Relaxed structures: Cs2Lu2Bi2S

One point defect at a time was put into Cs2Lu2Bi2S: Cs vacancy; Bi vacancy. The perfect cell has 35 atoms. Its lattice was held, and the atoms relaxed.

Cs2Lu2Bi2S (I4/mmm), relaxed in r2SCAN+SOC:
{"group": "I4/mmm", "cell": {"a": 5.159, "c": 19.816}, "sites": [["Bi", "4e", 0, 0, 0.3975], ["Cs", "4e", 0, 0, 0.1801], ["Lu", "4c", 0, 0.5, 0], ["S", "2a", 0, 0, 0]]}

A neutral Cs vacancy in Cs2Lu2Bi2S (I4/mmm), 35-atom cell, relaxed in r2SCAN:
{"group": "I4", "cell": {"a": 11.563, "c": 19.837}, "sites": [["Bi", "2a", 0, 0, 0.2035], ["Bi", "2a", 0, 0, 0.402], ["Bi", "8c", 0.0993, 0.2997, 0.6981], ["Bi", "8c", 0.1003, 0.3019, 0.9008], ["Cs", "2a", 0, 0, 0.6211], ["Cs", "8c", 0.0978, 0.2907, 0.1173], ["Cs", "8c", 0.1028, 0.3022, 0.4801], ["Lu", "4b", 0, 0.5, 0.2981], ["Lu", "8c", 0.0989, 0.8005, 0.8027], ["Lu", "8c", 0.1004, 0.7981, 0.301], ["S", "2a", 0, 0, 0.8001], ["S", "8c", 0.1008, 0.3, 0.2993]]}

A neutral Cs vacancy in Cs2Lu2Bi2S (I4/mmm), 35-atom cell, relaxed in PBEsol:
{"group": "I4", "cell": {"a": 11.433, "c": 19.483}, "sites": [["Bi", "2a", 0, 0, 0.202], ["Bi", "2a", 0, 0, 0.4032], ["Bi", "8c", 0.0992, 0.2993, 0.697], ["Bi", "8c", 0.1003, 0.3024, 0.9019], ["Cs", "2a", 0, 0, 0.6219], ["Cs", "8c", 0.0978, 0.2913, 0.1179], ["Cs", "8c", 0.1023, 0.3016, 0.4794], ["Lu", "4b", 0, 0.5, 0.2982], ["Lu", "8c", 0.0992, 0.8006, 0.8028], ["Lu", "8c", 0.1002, 0.7984, 0.3009], ["S", "2a", 0, 0, 0.8015], ["S", "8c", 0.1008, 0.2999, 0.299]]}

A neutral Cs vacancy in Cs2Lu2Bi2S (I4/mmm), 35-atom cell, relaxed in r2SCAN+SOC:
{"group": "I4", "cell": {"a": 11.537, "c": 19.816}, "sites": [["Bi", "2a", 0, 0, 0.2023], ["Bi", "2a", 0, 0, 0.4035], ["Bi", "8c", 0.0992, 0.2998, 0.6976], ["Bi", "8c", 0.1003, 0.3019, 0.9013], ["Cs", "2a", 0, 0, 0.6211], ["Cs", "8c", 0.0977, 0.2906, 0.1173], ["Cs", "8c", 0.1029, 0.3022, 0.4801], ["Lu", "4b", 0, 0.5, 0.2982], ["Lu", "8c", 0.0993, 0.8007, 0.8026], ["Lu", "8c", 0.1, 0.7987, 0.3011], ["S", "2a", 0, 0, 0.8002], ["S", "8c", 0.1008, 0.2999, 0.2993]]}

A neutral Bi vacancy in Cs2Lu2Bi2S (I4/mmm), 35-atom cell, relaxed in r2SCAN:
{"group": "I4", "cell": {"a": 11.563, "c": 19.837}, "sites": [["Bi", "2a", 0, 0, 0.3879], ["Bi", "8c", 0.097, 0.2989, 0.9046], ["Bi", "8c", 0.1034, 0.3003, 0.6974], ["Cs", "2a", 0, 0, 0.62], ["Cs", "2a", 0, 0, 0.9775], ["Cs", "8c", 0.1015, 0.3004, 0.4804], ["Cs", "8c", 0.1019, 0.3069, 0.1201], ["Lu", "4b", 0, 0.5, 0.2994], ["Lu", "8c", 0.0958, 0.7987, 0.7988], ["Lu", "8c", 0.1077, 0.7854, 0.3077], ["S", "2a", 0, 0, 0.7991], ["S", "8c", 0.099, 0.2979, 0.296]]}

A neutral Bi vacancy in Cs2Lu2Bi2S (I4/mmm), 35-atom cell, relaxed in PBEsol:
{"group": "I4", "cell": {"a": 11.433, "c": 19.483}, "sites": [["Bi", "2a", 0, 0, 0.3887], ["Bi", "8c", 0.0962, 0.2984, 0.906], ["Bi", "8c", 0.1035, 0.3003, 0.6963], ["Cs", "2a", 0, 0, 0.6205], ["Cs", "2a", 0, 0, 0.9769], ["Cs", "8c", 0.102, 0.3001, 0.4798], ["Cs", "8c", 0.1024, 0.3089, 0.1202], ["Lu", "4b", 0, 0.5, 0.2999], ["Lu", "8c", 0.0963, 0.7988, 0.7989], ["Lu", "8c", 0.1078, 0.785, 0.308], ["S", "2a", 0, 0, 0.7987], ["S", "8c", 0.099, 0.2977, 0.2955]]}

A neutral Bi vacancy in Cs2Lu2Bi2S (I4/mmm), 35-atom cell, relaxed in r2SCAN+SOC:
{"group": "I4", "cell": {"a": 11.537, "c": 19.816}, "sites": [["Bi", "2a", 0, 0, 0.3885], ["Bi", "8c", 0.0972, 0.2989, 0.9046], ["Bi", "8c", 0.1034, 0.3002, 0.6973], ["Cs", "2a", 0, 0, 0.6201], ["Cs", "2a", 0, 0, 0.9775], ["Cs", "8c", 0.1015, 0.3003, 0.4803], ["Cs", "8c", 0.1017, 0.3064, 0.1202], ["Lu", "4b", 0, 0.5, 0.2995], ["Lu", "8c", 0.0954, 0.7984, 0.7989], ["Lu", "8c", 0.1075, 0.7859, 0.3073], ["S", "2a", 0, 0, 0.7992], ["S", "8c", 0.099, 0.298, 0.2962]]}
